Relaxed structures from a DFT study of the (20-21)[1-210] symmetric tilt grain boundary in hcp Zr

They can include metastable forms and reference structures, such as a clean host or a free molecule. Learned potentials proposed many of the starting structures, and made any amorphous part.

One form of the boundary (Zr40), relaxed in r2SCAN:
{"group": "P2_1/c", "cell": {"a": 3.245, "b": 27.032, "c": 10.807, "beta": 98.64}, "sites": [["Zr", "4e", 0.0331, 0.2259, 0.2789], ["Zr", "4e", 0.0433, 0.1773, 0.997], ["Zr", "4e", 0.0591, 0.0219, 0.1394], ["Zr", "4e", 0.15, 0.5708, 0.827], ["Zr", "4e", 0.2049, 0.1281, 0.4609], ["Zr", "4e", 0.3165, 0.5287, 0.1058], ["Zr", "4e", 0.3443, 0.7247, 0.9695], ["Zr", "4e", 0.4091, 0.1705, 0.7463], ["Zr", "4e", 0.4093, 0.6219, 0.2912], ["Zr", "4e", 0.4791, 0.0781, 0.9279]]}

One form of the boundary (Zr40), relaxed in r2SCAN:
{"group": "P2_1/c", "cell": {"a": 3.245, "b": 27.032, "c": 10.807, "beta": 98.64}, "sites": [["Zr", "4e", 0.0338, 0.7259, 0.7789], ["Zr", "4e", 0.0433, 0.6773, 0.497], ["Zr", "4e", 0.0591, 0.5219, 0.6394], ["Zr", "4e", 0.1499, 0.0708, 0.327], ["Zr", "4e", 0.2049, 0.6281, 0.9609], ["Zr", "4e", 0.3165, 0.0287, 0.6058], ["Zr", "4e", 0.344, 0.2247, 0.4695], ["Zr", "4e", 0.4092, 0.6705, 0.2463], ["Zr", "4e", 0.4092, 0.1219, 0.7912], ["Zr", "4e", 0.4791, 0.5781, 0.4279]]}

The cleaved cell (Zr40, net moment 0.4 μB), relaxed in r2SCAN:
40
Lattice="3.2451 0 0 -1.6225 10.6842 0 0 0 40.0322" pbc="T T F"
Zr -0.439 8.559 7.24
Zr 1.181 5.988 7.361
Zr 1.187 2.976 8.395
Zr 2.811 0.193 8.743
Zr 1.182 7.967 9.831
Zr -0.442 5.256 9.911
Zr 2.811 2.292 11.031
Zr -0.431 10.225 11.397
Zr -0.439 7.21 12.501
Zr 1.173 4.498 12.669
Zr 1.199 1.54 13.791
Zr 1.203 9.473 14.061
Zr 1.172 6.496 15.214
Zr -0.472 3.78 15.373
Zr 2.847 0.812 16.507
Zr -0.387 8.752 16.76
Zr -0.472 5.753 17.925
Zr 1.1 3.063 18.062
Zr 1.337 0.023 19.218
Zr 1.34 8.023 19.424
Zr 2.472 2.335 20.677
Zr 0.896 5.028 20.719
Zr -1.542 10.375 22.013
Zr 0.051 7.687 22.079
Zr 0.535 2.73 23.309
Zr 2.115 5.415 23.549
Zr 1.944 8.456 24.695
Zr 1.988 0.455 24.813
Zr 2.065 3.454 25.996
Zr 0.426 6.205 26.255
Zr 0.365 9.151 27.39
Zr 0.384 1.176 27.516
Zr 0.417 4.186 28.65
Zr 2.032 6.934 29.006
Zr -1.242 9.903 30.127
Zr 2.012 1.923 30.194
Zr 2.032 4.841 31.301
Zr 0.405 7.624 31.65
Zr 0.388 10.641 32.676
Zr 0.391 2.525 32.792
